Relaxed structures: Ag3In with Ni on 1 of 15 Ag sites

The cell and atoms relaxed within their starting symmetry. The learned potential PET-MAD chose the sites of any additives.

The crystal (Ag14In5Ni), relaxed in r2SCAN:
{"group": "P-1", "cell": {"a": 5.962, "b": 7.212, "c": 9.08, "alpha": 76.27, "beta": 71.45, "gamma": 88.39}, "sites": [["Ag", "1d", 0.5, 0, 0], ["Ag", "1g", 0, 0.5, 0.5], ["Ag", "2i", 0.1034, 0.4083, 0.8012], ["Ag", "2i", 0.1981, 0.8042, 0.5921], ["Ag", "2i", 0.2025, 0.2937, 0.0967], ["Ag", "2i", 0.3012, 0.1928, 0.401], ["Ag", "2i", 0.3987, 0.1077, 0.7065], ["Ag", "2i", 0.4009, 0.5837, 0.198], ["In", "1h", 0.5, 0.5, 0.5], ["In", "2i", 0.0942, 0.8988, 0.2828], ["In", "2i", 0.2829, 0.72, 0.9031], ["Ni", "1a", 0, 0, 0]]}
